Relaxed structures from a DFT study of these cases:
- pseudomorphic Pd on bare TiC(100)
- Pd (Fm-3m)

They can include metastable forms and reference structures, such as a clean host or a free molecule. Learned potentials proposed many of the starting structures, and made any amorphous part.

Whole layers (C4PdTi4), relaxed in r2SCAN+rVV10 with the first 4 atoms held:
9
Lattice="2.5421 -1.6947 0 1.6947 2.5421 0 0 0 28.5" pbc="T T F"
Ti 0 0 2
C 2.118 0.424 2
C 0 0 4.16
Ti 2.118 0.424 4.16
Ti 0 0 6.297
C 2.118 0.424 6.315
C 0 0 8.44
Ti 2.118 0.424 8.411
Pd 0 0 10.43

Whole layers (C4PdTi4), relaxed in r2SCAN+rVV10 with the first 4 atoms held:
9
Lattice="2.5421 -1.6947 0 1.6947 2.5421 0 0 0 28.5" pbc="T T F"
Ti 0 0 2
C 2.118 0.424 2
C 0 0 4.16
Ti 2.118 0.424 4.16
Ti 0 0 6.3
C 2.118 0.424 6.308
Ti 2.118 0.424 8.446
C 0 0 8.507
Pd 2.118 0.424 10.812

Whole layers (C4PdTi4), relaxed in r2SCAN+rVV10 with the first 4 atoms held:
9
Lattice="2.5421 -1.6947 0 1.6947 2.5421 0 0 0 28.5" pbc="T T F"
Ti 0 0 2
C 2.118 0.424 2
C 0 0 4.16
Ti 2.118 0.424 4.16
C 2.118 0.423 6.306
Ti 1.695 2.542 6.294
Ti 2.118 0.423 8.387
C 1.694 2.542 8.563
Pd 2.965 1.694 10.431

Whole layers (C4PdTi4), relaxed in PBEsol with the first 4 atoms held:
9
Lattice="2.5421 -1.6947 0 1.6947 2.5421 0 0 0 28.5" pbc="T T F"
Ti 0 0 2
C 2.118 0.424 2
C 0 0 4.16
Ti 2.118 0.424 4.16
Ti 0 0 6.278
C 2.118 0.424 6.293
C 0 0 8.396
Ti 2.118 0.424 8.376
Pd 0 0 10.364

Whole layers (C4PdTi4), relaxed in rev-vdW-DF2 with the first 4 atoms held:
9
Lattice="2.5421 -1.6947 0 1.6947 2.5421 0 0 0 28.5" pbc="T T F"
Ti 0 0 2
C 2.118 0.424 2
C 0 0 4.16
Ti 2.118 0.424 4.16
Ti 0 0 6.296
C 2.118 0.424 6.312
C 0 0 8.432
Ti 2.118 0.424 8.413
Pd 0 0 10.43

Whole layers (C4PdTi4), relaxed in RPBE with the first 4 atoms held:
9
Lattice="2.5421 -1.6947 0 1.6947 2.5421 0 0 0 28.5" pbc="T T F"
Ti 0 0 2
C 2.118 0.424 2
C 0 0 4.16
Ti 2.118 0.424 4.16
Ti 0 0 6.323
C 2.118 0.424 6.346
C 0 0 8.513
Ti 2.118 0.424 8.466
Pd 0 0 10.535

Whole layers (C4Pd2Ti4), relaxed in r2SCAN+rVV10 with the first 4 atoms held:
10
Lattice="2.5421 -1.6947 0 1.6947 2.5421 0 0 0 28.5" pbc="T T F"
Ti 0 0 2
C 2.118 0.424 2
C 0 0 4.16
Ti 2.118 0.424 4.16
Ti 0 0 6.305
C 2.118 0.424 6.31
C 0.001 -0.001 8.429
Ti 2.118 0.424 8.432
Pd 0 0 10.43
Pd 2.118 0.424 12.108

Whole layers (C4Pd2Ti4, net moment 0.7 μB), relaxed in r2SCAN+rVV10 with the first 4 atoms held:
10
Lattice="2.5421 -1.6947 0 1.6947 2.5421 0 0 0 28.5" pbc="T T F"
Ti 0 0 2
C 2.118 0.424 2
C 0 0 4.16
Ti 2.118 0.424 4.16
Ti 0 0 6.302
C 2.118 0.424 6.312
Ti 2.118 0.424 8.435
C 0 0 8.498
Pd 2.118 0.424 10.965
Pd 0 0 12.492

Whole layers (C4Pd2Ti4), relaxed in PBEsol with the first 4 atoms held:
10
Lattice="2.5421 -1.6947 0 1.6947 2.5421 0 0 0 28.5" pbc="T T F"
Ti 0 0 2
C 2.118 0.424 2
C 0 0 4.16
Ti 2.118 0.424 4.16
Ti 0 0 6.282
C 2.118 0.424 6.289
C 0 0 8.39
Ti 2.118 0.424 8.395
Pd 0 0 10.37
Pd 2.118 0.424 12.02

Whole layers (C4Pd2Ti4), relaxed in rev-vdW-DF2 with the first 4 atoms held:
10
Lattice="2.5421 -1.6947 0 1.6947 2.5421 0 0 0 28.5" pbc="T T F"
Ti 0 0 2
C 2.118 0.424 2
C 0 0 4.16
Ti 2.118 0.424 4.16
Ti 0 0 6.302
C 2.118 0.424 6.308
C 0 0 8.426
Ti 2.118 0.424 8.432
Pd 0 0 10.433
Pd 2.118 0.424 12.14

Whole layers (C4Pd2Ti4), relaxed in RPBE with the first 4 atoms held:
10
Lattice="2.5421 -1.6947 0 1.6947 2.5421 0 0 0 28.5" pbc="T T F"
Ti 0 0 2
C 2.118 0.424 2
C 0 0 4.16
Ti 2.118 0.424 4.16
Ti 0 0 6.334
C 2.118 0.424 6.34
C 0 0 8.499
Ti 2.118 0.424 8.488
Pd 0 0 10.533
Pd 2.118 0.424 12.32

Whole layers (C4Pd3Ti4, net moment 0.6 μB), relaxed in r2SCAN+rVV10 with the first 4 atoms held:
11
Lattice="2.5421 -1.6947 0 1.6947 2.5421 0 0 0 28.5" pbc="T T F"
Ti 0 0 2
C 2.118 0.424 2
C 0 0 4.16
Ti 2.118 0.424 4.16
Ti 0 0 6.302
C 2.118 0.424 6.312
C 0 0 8.434
Ti 2.118 0.424 8.422
Pd 0 0 10.436
Pd 2.118 0.424 12.083
Pd 0 0 13.634

Whole layers (C4Pd3Ti4, net moment 0.7 μB), relaxed in r2SCAN+rVV10 with the first 4 atoms held:
11
Lattice="2.5421 -1.6947 0 1.6947 2.5421 0 0 0 28.5" pbc="T T F"
Ti 0 0 2
C 2.118 0.424 2
C 0 0 4.16
Ti 2.118 0.424 4.16
Ti 0 0 6.287
C 2.118 0.424 6.31
Ti 2.118 0.424 8.384
C 0 0 8.593
Pd 1.271 -0.847 10.482
Pd 0.848 1.271 12.135
Pd 1.271 -0.847 13.683

Whole layers (C4Pd3Ti4), relaxed in PBEsol with the first 4 atoms held:
11
Lattice="2.5421 -1.6947 0 1.6947 2.5421 0 0 0 28.5" pbc="T T F"
Ti 0 0 2
C 2.118 0.424 2
C 0 0 4.16
Ti 2.118 0.424 4.16
Ti 0 0 6.28
C 2.118 0.424 6.291
C 0 0 8.395
Ti 2.118 0.424 8.386
Pd 0 0 10.376
Pd 2.118 0.424 11.996
Pd 0 0 13.52

Whole layers (C4Pd3Ti4), relaxed in rev-vdW-DF2 with the first 4 atoms held:
11
Lattice="2.5421 -1.6947 0 1.6947 2.5421 0 0 0 28.5" pbc="T T F"
Ti 0 0 2
C 2.118 0.424 2
C 0 0 4.16
Ti 2.118 0.424 4.16
Ti 0 0 6.299
C 2.118 0.424 6.31
C 0 0 8.431
Ti 2.118 0.424 8.423
Pd 0 0 10.437
Pd 2.118 0.424 12.113
Pd 0 0 13.711

Whole layers (C4Pd3Ti4), relaxed in RPBE with the first 4 atoms held:
11
Lattice="2.5421 -1.6947 0 1.6947 2.5421 0 0 0 28.5" pbc="T T F"
Ti 0 0 2
C 2.118 0.424 2
C 0 0 4.16
Ti 2.118 0.424 4.16
Ti 0 0 6.33
C 2.118 0.424 6.342
C 0 0 8.505
Ti 2.118 0.424 8.477
Pd 0 0 10.534
Pd 2.118 0.424 12.302
Pd 0 0 13.998
